Relaxed surfaces of Ti2Si3Se (Cmcm)

Miller indices refer to the conventional cell with roughly a = 3.5 Å, b = 29.6 Å, c = 3.5 Å. A slab's termination, or an adsorbate's site, needn't be the most stable one. Unless it was free, the lattice is the bulk crystal's, which may come from another functional.

A (010) slab (2 Se, 6 Si and 4 Ti atoms), relaxed in r2SCAN:
12
Lattice="3.5096 0 0 0 3.5295 0 0 0 27.4138" pbc="T T F"
Se 0 2.647 7.261
Ti 1.755 0.882 8.318
Si 0 0.882 10.313
Si 1.755 2.647 10.307
Ti 0 2.647 12.316
Si 1.755 0.882 12.908
Si 1.755 2.647 14.506
Ti 0 0.882 15.098
Si 1.755 0.882 17.107
Si 0 2.647 17.101
Ti 1.755 2.647 19.095
Se 0 0.882 20.153

A (111) slab (10 Se, 30 Si and 20 Ti atoms), relaxed in r2SCAN:
60
Lattice="4.9774 0 0 1.2373 14.839 0 0 0 26.4291" pbc="T T F"
Si 1.867 11.683 7.446
Si 4.367 11.612 7.458
Si 3.118 0.883 7.603
Ti 0.628 1.462 7.874
Se 0.627 6.395 7.996
Se 3.117 8.555 8.225
Ti 3.111 5.685 8.421
Si 5.661 13.908 8.427
Ti 5.608 9.493 8.532
Ti 3.17 13.527 8.813
Si 1.877 3.447 9.034
Si 4.356 3.448 9.049
Si 1.877 11.38 9.864
Si 4.37 11.388 9.87
Si 0.575 0.613 10.159
Ti 3.103 1.314 10.244
Ti 0.634 5.361 10.58
Se 3.123 6.342 10.744
Se 5.611 8.307 10.81
Ti 3.12 9.26 10.888
Ti 5.611 13.279 11.215
Si 3.131 13.894 11.312
Si 1.88 3.231 11.568
Si 4.363 3.225 11.564
Si 1.881 11.19 12.353
Si 4.37 11.185 12.352
Si 3.134 0.547 12.672
Ti 0.645 1.122 12.701
Ti 3.131 5.125 13.061
Se 0.64 6.071 13.12
Se 3.129 8.142 13.309
Ti 5.615 9.088 13.368
Ti 3.123 13.091 13.728
Si 5.612 13.666 13.758
Si 1.887 3.023 14.076
Si 4.376 3.028 14.078
Si 1.888 10.981 14.861
Si 4.382 10.988 14.865
Si 0.637 0.319 15.117
Ti 3.135 0.934 15.214
Ti 0.648 4.953 15.541
Se 3.135 5.906 15.619
Se 5.623 7.871 15.685
Ti 3.134 8.852 15.849
Ti 5.643 12.899 16.185
Si 3.193 13.6 16.27
Si 1.891 2.833 16.566
Si 4.375 2.825 16.559
Si 1.891 10.766 17.396
Si 4.39 10.765 17.38
Ti 0.598 0.686 17.616
Ti 3.138 4.72 17.897
Si 3.085 0.305 18.002
Ti 5.635 8.528 18.008
Se 0.651 5.658 18.204
Se 3.141 7.818 18.433
Ti 3.14 12.751 18.555
Si 5.628 13.33 18.826
Si 1.901 2.53 18.983
Si 4.378 2.601 18.971

A (151) slab (10 Se, 30 Si and 20 Ti atoms), relaxed in r2SCAN:
60
Lattice="4.9774 0 0 1.2093 16.0423 0 0 0 25.4237" pbc="T T F"
Se 3.048 11.303 7.534
Si 3.025 5.327 7.698
Si 1.804 8.184 7.725
Si 4.29 8.176 7.718
Ti 5.535 10.529 7.727
Si 4.334 3.409 8.151
Ti 0.555 5.854 8.174
Ti 1.846 2.882 8.273
Si 0.577 0.529 8.414
Si 3.083 0.525 8.441
Se 5.535 13.332 8.379
Ti 3.044 14.116 8.959
Ti 3.055 9.575 9.724
Si 1.814 7.237 10.014
Si 4.304 7.241 10.017
Si 0.558 4.264 10.125
Se 5.545 10.474 10.149
Ti 3.075 4.895 10.371
Ti 4.324 1.893 10.469
Si 1.835 2.354 10.688
Si 1.803 15.591 10.739
Si 4.289 15.579 10.744
Se 3.052 12.326 10.777
Ti 5.54 13.213 11.127
Ti 5.55 8.598 12.003
Si 1.821 6.266 12.346
Si 4.302 6.257 12.334
Se 3.06 9.491 12.321
Si 3.072 3.388 12.448
Ti 1.835 0.88 12.739
Ti 0.583 3.946 12.685
Si 4.324 1.438 12.976
Se 5.546 11.377 13.102
Si 1.807 14.602 13.078
Si 4.304 14.611 13.089
Ti 3.055 12.27 13.42
Ti 3.065 7.655 14.297
Se 5.554 8.542 14.647
Si 0.583 2.472 14.736
Si 1.824 5.277 14.684
Si 4.316 5.289 14.679
Ti 3.072 2.933 14.955
Ti 5.53 15.973 15.052
Si 1.861 0.562 15.299
Se 3.061 10.395 15.275
Si 1.814 13.631 15.409
Si 4.301 13.627 15.407
Ti 5.55 11.293 15.7
Ti 0.584 6.753 16.465
Si 1.842 4.297 17.01
Si 4.313 4.301 16.983
Se 3.071 7.536 17.045
Ti 0.572 1.944 17.151
Si 3.062 1.417 17.273
Ti 3.073 15.014 17.25
Ti 3.071 10.339 17.696
Si 1.824 12.685 17.699
Si 4.316 12.693 17.705
Si 5.58 15.541 17.726
Se 5.557 9.566 17.89

A (131) slab (10 Se, 30 Si and 20 Ti atoms), relaxed in r2SCAN:
60
Lattice="4.9774 0 0 -1.2654 15.2506 0 0 0 26.2387" pbc="T T F"
Si 4.315 0.546 7.398
Ti 0.572 15.238 7.495
Se 0.613 7.731 7.872
Si -0.665 13.011 8.013
Si 1.85 13.012 8
Ti 3.104 6.965 8.173
Se 3.095 9.832 8.42
Si 1.848 4.65 8.511
Si 4.356 4.664 8.494
Si 0.627 1.943 8.811
Ti 0.601 10.674 8.884
Ti 3.122 2.388 9.223
Ti 3.075 14.69 9.82
Si 1.82 0.037 9.938
Ti 0.61 6.327 10.284
Si -0.644 12.42 10.428
Si 1.84 12.413 10.422
Se 3.099 7.283 10.574
Si 1.86 4.074 10.912
Si 4.338 4.065 10.903
Se 0.607 9.198 10.944
Ti 3.092 10.132 11.161
Si 3.111 1.224 11.501
Ti 0.613 1.823 11.61
Ti 0.607 14.051 12.19
Si 3.088 14.618 12.337
Ti 3.1 5.698 12.673
Se 0.612 6.632 12.866
Si -0.642 11.8 12.881
Si 1.856 11.805 12.88
Si 1.856 3.446 13.359
Si 4.354 3.45 13.358
Se 3.1 8.619 13.373
Ti 0.612 9.553 13.566
Si 0.624 0.633 13.902
Ti 3.105 1.2 14.049
Ti 3.099 13.428 14.628
Si 0.601 14.027 14.738
Ti 0.62 5.119 15.078
Se 3.105 6.052 15.295
Si -0.626 11.186 15.336
Si 1.852 11.177 15.326
Se 0.613 7.968 15.665
Si 1.872 2.837 15.817
Si 4.356 2.831 15.811
Ti 3.102 8.924 15.955
Si 1.892 15.213 16.3
Ti 0.637 0.561 16.419
Ti 0.59 12.862 17.015
Ti 3.111 4.576 17.355
Si 3.085 13.308 17.428
Si -0.644 10.587 17.744
Si 1.864 10.6 17.728
Se 0.617 5.419 17.819
Ti 0.608 8.285 18.066
Si 1.862 2.239 18.239
Si 4.377 2.239 18.226
Se 3.099 7.52 18.366
Ti 3.14 0.012 18.744
Si -0.602 14.705 18.841

A (171) slab (10 Se, 30 Si and 20 Ti atoms), relaxed in r2SCAN:
60
Lattice="4.9774 0 0 -1.2934 17.1615 0 0 0 24.3694" pbc="T T F"
Se 1.817 0.072 7.306
Si 0.532 7.995 7.628
Si 0.585 3.202 7.724
Si 3.044 3.208 7.68
Si 1.832 6.018 7.807
Ti 4.309 0.781 7.93
Ti 4.321 5.539 7.86
Si -0.692 10.738 8.022
Si 1.785 10.731 8.017
Se 0.544 13.729 8.149
Ti 3.037 8.408 8.175
Ti 3.034 13.017 8.28
Se 3.023 15.776 9.32
Si 0.573 1.891 9.88
Si 3.071 1.904 9.874
Ti 1.823 4.236 9.909
Si 3.034 6.605 9.893
Ti 0.534 16.643 9.86
Si 4.312 4.632 10.163
Ti 0.574 7.193 10.219
Si -0.686 9.546 10.196
Si 1.805 9.55 10.197
Ti 0.555 11.884 10.214
Se 3.04 12.715 10.688
Se 0.542 14.515 11.508
Si 0.591 0.569 12.02
Si 3.074 0.561 12.005
Ti 4.314 2.91 12.009
Ti 3.028 15.361 12.009
Si 0.563 5.417 12.055
Si 1.828 3.425 12.315
Si 1.8 8.273 12.349
Ti 3.054 5.932 12.36
Si 4.294 8.281 12.364
Ti 3.046 10.643 12.36
Se 0.555 11.489 12.861
Se 3.034 13.288 13.682
Ti 1.817 1.649 14.15
Si 3.056 4.21 14.207
Ti 0.542 14.119 14.155
Si -0.708 16.454 14.172
Si 1.783 16.458 14.173
Si 4.334 2.237 14.476
Ti 0.568 4.606 14.46
Si 4.297 6.938 14.495
Si 1.818 6.951 14.489
Ti 0.563 9.361 14.509
Se 3.051 10.227 15.05
Ti 3.041 12.986 16.089
Ti 4.331 0.434 16.194
Se 0.553 12.275 16.221
Si 1.789 15.266 16.348
Ti 3.059 8.061 16.439
Si -0.688 15.272 16.353
Ti 3.047 3.303 16.51
Si 0.559 2.824 16.562
Si 1.805 5.64 16.646
Si 1.858 0.847 16.741
Si 4.324 5.634 16.689
Se 0.574 8.77 17.064

A (061) slab (8 Se, 24 Si and 16 Ti atoms), relaxed in r2SCAN:
48
Lattice="3.5096 0 0 -1.7548 18.1868 0 0 0 25.8284" pbc="T T F"
Si 0 1.405 7.306
Si 1.755 15.999 7.424
Ti 0 3.914 7.932
Se 0 9.692 8.012
Se 1.755 5.761 8.334
Si 0 11.945 8.471
Ti 0 17.745 8.451
Ti 0 14.522 8.74
Si 1.755 2.191 8.778
Si 1.755 16.076 9.74
Ti 1.755 10.329 9.819
Si 1.755 12.836 9.872
Si 0 0.199 10.221
Si 0 3.235 10.322
Ti 0 5.877 10.465
Se 1.755 7.763 11.113
Si 0 13.862 11.334
Ti 1.755 1.627 11.438
Ti 0 16.518 11.55
Si 1.755 4.297 11.687
Se 0 10.441 11.693
Ti 1.755 12.235 12.588
Si 1.755 18.064 12.602
Si 1.755 14.883 12.74
Si 0 5.359 13.089
Si 0 2.178 13.226
Ti 0 8.007 13.241
Se 1.755 9.8 14.135
Si 0 15.945 14.141
Ti 1.755 3.723 14.278
Ti 1.755 0.428 14.39
Si 1.755 6.38 14.494
Se 0 12.479 14.716
Ti 1.755 14.365 15.364
Si 1.755 17.007 15.507
Si 0 1.855 15.608
Si 0 7.406 15.956
Ti 0 9.913 16.009
Si 0 4.166 16.089
Ti 1.755 5.72 17.089
Si 0 18.051 17.05
Ti 1.755 2.497 17.377
Si 1.755 8.296 17.357
Se 0 14.481 17.494
Se 1.755 10.55 17.817
Ti 1.755 16.327 17.896
Si 0 4.243 18.404
Si 0 0.65 18.522

A (151) slab (10 Se, 30 Si and 20 Ti atoms), relaxed in r2SCAN:
60
Lattice="4.9774 0 0 1.2093 16.0423 0 0 0 26.1004" pbc="T T F"
Ti 4.316 1.888 7.498
Si 1.816 2.421 7.494
Se 3.064 12.533 7.665
Si 1.833 15.668 7.662
Si 4.284 15.667 7.667
Ti 5.551 13.296 8.208
Se 3.086 9.201 8.955
Si 3.1 3.567 9.122
Si 1.855 6.213 9.208
Si 4.319 6.204 9.227
Ti 5.577 8.486 9.171
Ti 0.617 3.898 9.592
Ti 1.837 0.953 9.72
Si 4.297 1.498 9.915
Se 5.562 11.344 9.861
Si 1.81 14.679 9.975
Si 4.31 14.685 9.981
Ti 3.067 12.279 10.283
Ti 3.081 7.622 11.238
Si 1.833 5.31 11.52
Si 4.33 5.319 11.531
Se 5.571 8.509 11.599
Si 0.603 2.428 11.654
Ti 3.088 2.997 11.857
Ti 5.558 15.978 11.955
Si 1.85 0.466 12.181
Se 3.078 10.396 12.191
Si 1.831 13.644 12.264
Si 4.311 13.638 12.264
Ti 5.565 11.303 12.582
Ti 0.593 6.67 13.519
Si 1.848 4.334 13.836
Si 4.328 4.328 13.836
Si 3.099 1.465 13.92
Se 3.081 7.577 13.91
Ti 0.601 1.995 14.145
Ti 3.071 14.976 14.244
Si 5.556 15.544 14.447
Se 5.565 9.464 14.501
Si 1.829 12.653 14.57
Si 4.326 12.663 14.58
Ti 3.078 10.35 14.862
Ti 3.091 5.693 15.817
Si 1.849 3.287 16.119
Si 4.349 3.294 16.125
Si 0.652 0.432 16.185
Se 0.597 6.628 16.239
Ti 3.112 0.978 16.38
Ti 5.542 14.074 16.508
Ti 5.559 9.486 16.93
Si 1.84 11.769 16.874
Si 4.304 11.76 16.892
Si 3.059 14.406 16.979
Se 3.073 8.772 17.146
Ti 0.608 4.677 17.893
Si 1.875 2.305 18.433
Si 4.326 2.305 18.439
Se 3.095 5.439 18.436
Ti 0.633 0.043 18.602
Si 4.343 15.552 18.606

A (121) slab (18 Se, 54 Si and 36 Ti atoms), relaxed in r2SCAN:
108
Lattice="4.9774 0 0 -0.028 29.9893 0 0 0 25.6439" pbc="T T F"
Si 0.611 27.023 7.468
Si 3.11 26.963 7.482
Se 4.359 21.64 7.565
Si 3.069 14.44 7.652
Ti 0.592 13.9 7.81
Ti 1.872 20.926 7.931
Si 3.116 1.049 7.963
Se 1.866 23.838 7.984
Ti 0.629 1.602 8.289
Si 0.61 18.639 8.435
Si 3.113 18.651 8.41
Ti 4.356 24.756 8.365
Si 1.866 11.728 8.507
Si 4.332 11.733 8.519
Si 4.4 29.167 8.638
Se 0.622 6.493 8.792
Si 4.36 15.947 8.954
Ti 1.912 28.748 8.986
Ti 3.108 5.749 9.16
Se 3.11 8.598 9.154
Ti 1.881 16.437 9.326
Si 1.877 3.474 9.623
Si 4.358 3.474 9.638
Ti 0.617 9.475 9.564
Si 0.619 26.524 9.85
Si 3.114 26.528 9.863
Ti 4.35 20.456 10.084
Ti 3.091 13.556 10.161
Si 0.574 14.15 10.243
Se 1.862 21.427 10.303
Si 0.579 0.568 10.496
Se 4.353 23.378 10.524
Ti 3.102 1.254 10.628
Ti 1.863 24.318 10.692
Si 3.097 18.248 10.857
Si 0.619 18.257 10.868
Si 1.857 11.331 10.977
Si 4.355 11.337 10.986
Ti 0.633 5.257 11.302
Ti 4.351 28.294 11.373
Se 3.12 6.199 11.521
Si 1.873 28.901 11.515
Se 0.627 8.169 11.745
Si 1.872 15.456 11.703
Ti 3.11 9.13 11.848
Ti 4.35 16.067 11.761
Si 4.366 3.046 12.143
Si 1.88 3.052 12.146
Si 0.624 26.128 12.306
Si 3.106 26.119 12.311
Ti 1.859 20.019 12.506
Ti 0.625 13.111 12.585
Se 4.35 20.961 12.642
Si 3.108 13.652 12.667
Si 3.135 0.31 12.977
Se 1.864 22.99 13.002
Ti 0.64 0.851 13.059
Ti 4.356 23.933 13.138
Si 0.613 17.824 13.338
Si 3.109 17.833 13.333
Si 1.876 10.916 13.501
Si 4.363 10.91 13.498
Ti 3.133 4.832 13.795
Se 0.639 5.793 13.899
Ti 1.864 27.884 13.883
Si 4.343 28.496 13.941
Se 3.122 7.763 14.123
Si 4.342 15.051 14.129
Ti 0.632 8.705 14.342
Ti 1.864 15.658 14.271
Si 1.888 2.625 14.658
Si 4.386 2.631 14.667
Si 0.618 25.695 14.776
Si 3.117 25.703 14.787
Ti 3.141 12.708 15.016
Ti 4.351 19.634 14.952
Si 0.686 13.394 15.148
Se 1.862 20.574 15.12
Se 4.352 22.524 15.341
Si 0.664 29.801 15.401
Ti 3.152 0.406 15.483
Ti 1.865 23.495 15.56
Si 0.619 17.427 15.794
Si 3.101 17.423 15.781
Si 1.885 10.488 16.006
Si 4.366 10.488 16.021
Ti 0.649 4.487 16.079
Ti 4.334 27.514 16.318
Se 3.132 5.364 16.49
Ti 3.135 8.213 16.484
Ti 4.303 15.203 16.658
Si 1.855 28.004 16.69
Se 0.643 7.469 16.852
Si 1.815 14.785 17.006
Si 1.91 2.229 17.125
Si 4.377 2.234 17.137
Si 0.628 25.312 17.209
Si 3.101 25.3 17.234
Ti 1.859 19.196 17.279
Ti 0.636 12.36 17.355
Si 3.126 12.913 17.681
Se 4.349 20.113 17.66
Ti 4.343 23.026 17.712
Ti 0.673 0.062 17.834
Si 3.146 29.511 17.991
Se 1.856 22.311 18.078
Si 0.626 16.928 18.176
Si 3.105 16.989 18.161

A (101) slab (18 Se, 54 Si and 36 Ti atoms), relaxed in r2SCAN:
108
Lattice="4.9774 0 0 0 29.5734 0 0 0 24.6547" pbc="T T F"
Si 3.114 0.686 7.247
Se 0.622 6.255 7.237
Se 3.11 8.532 7.237
Si 0.625 14.101 7.247
Si 3.115 18.139 7.414
Si 0.636 18.216 7.43
Si 3.124 26.144 7.43
Si 0.627 26.221 7.414
Ti 0.623 1.289 7.484
Ti 3.112 13.498 7.484
Ti 3.105 5.533 7.705
Ti 0.616 9.253 7.705
Si 1.934 15.834 8.224
Si 4.423 28.527 8.224
Se 4.368 21.18 8.442
Se 1.879 23.18 8.442
Si 1.874 3.354 8.499
Si 4.349 3.356 8.504
Si 1.861 11.431 8.504
Si 4.362 11.432 8.499
Ti 4.422 16.195 8.63
Ti 1.934 28.165 8.63
Ti 1.882 20.247 8.689
Ti 4.371 24.113 8.689
Si 0.577 0.623 9.831
Ti 3.101 1.314 9.843
Ti 0.612 13.473 9.843
Si 3.065 14.164 9.831
Si 3.133 18.251 9.845
Si 0.645 26.109 9.845
Ti 0.63 5.358 9.879
Se 3.121 6.381 9.947
Se 0.632 8.405 9.947
Ti 3.119 9.429 9.879
Si 0.646 18.24 9.85
Si 3.134 26.12 9.85
Si 4.364 3.311 11.049
Si 1.876 11.476 11.049
Ti 4.371 20.288 11.041
Ti 1.882 24.072 11.041
Si 1.876 3.317 11.052
Si 4.365 11.47 11.052
Si 4.388 15.632 11.103
Ti 1.888 16.253 11.06
Se 1.882 21.214 11.077
Se 4.371 23.146 11.077
Ti 4.377 28.107 11.06
Si 1.899 28.728 11.103
Si 3.128 0.786 12.327
Ti 0.64 1.314 12.327
Ti 3.128 5.307 12.327
Se 0.64 6.273 12.327
Se 3.128 8.514 12.327
Ti 0.64 9.48 12.327
Ti 3.128 13.473 12.327
Si 0.64 14.001 12.327
Si 3.128 18.245 12.327
Si 0.64 18.254 12.327
Si 0.64 26.115 12.327
Si 3.128 26.106 12.327
Si 1.892 3.311 13.606
Si 4.381 3.317 13.603
Si 1.892 11.47 13.603
Si 4.381 11.476 13.606
Si 1.869 15.632 13.552
Ti 4.369 16.253 13.595
Ti 1.886 20.288 13.614
Se 4.375 21.214 13.578
Se 1.886 23.146 13.578
Ti 4.374 24.072 13.614
Ti 1.88 28.107 13.595
Si 4.357 28.728 13.552
Se 3.136 6.381 14.708
Se 0.647 8.405 14.708
Si 0.703 0.623 14.823
Ti 3.156 1.314 14.812
Ti 0.649 5.358 14.776
Ti 3.138 9.429 14.776
Ti 0.667 13.473 14.812
Si 3.192 14.164 14.823
Si 0.634 18.24 14.804
Si 3.124 18.251 14.81
Si 0.635 26.109 14.81
Si 3.122 26.12 14.804
Ti 1.835 16.195 16.024
Ti 4.375 20.247 15.965
Ti 1.886 24.113 15.965
Ti 4.323 28.165 16.024
Si 1.907 3.356 16.151
Si 4.383 3.354 16.156
Si 1.894 11.432 16.156
Si 4.396 11.431 16.151
Se 1.889 21.18 16.213
Se 4.378 23.18 16.213
Si 4.322 15.834 16.431
Si 1.834 28.527 16.431
Ti 3.152 5.533 16.95
Ti 0.664 9.253 16.95
Ti 0.656 1.289 17.171
Ti 3.145 13.498 17.171
Si 3.141 18.139 17.241
Si 0.644 18.216 17.224
Si 3.133 26.144 17.224
Si 0.653 26.221 17.241
Si 3.143 0.686 17.407
Se 0.658 6.255 17.418
Se 3.146 8.532 17.418
Si 0.654 14.101 17.407
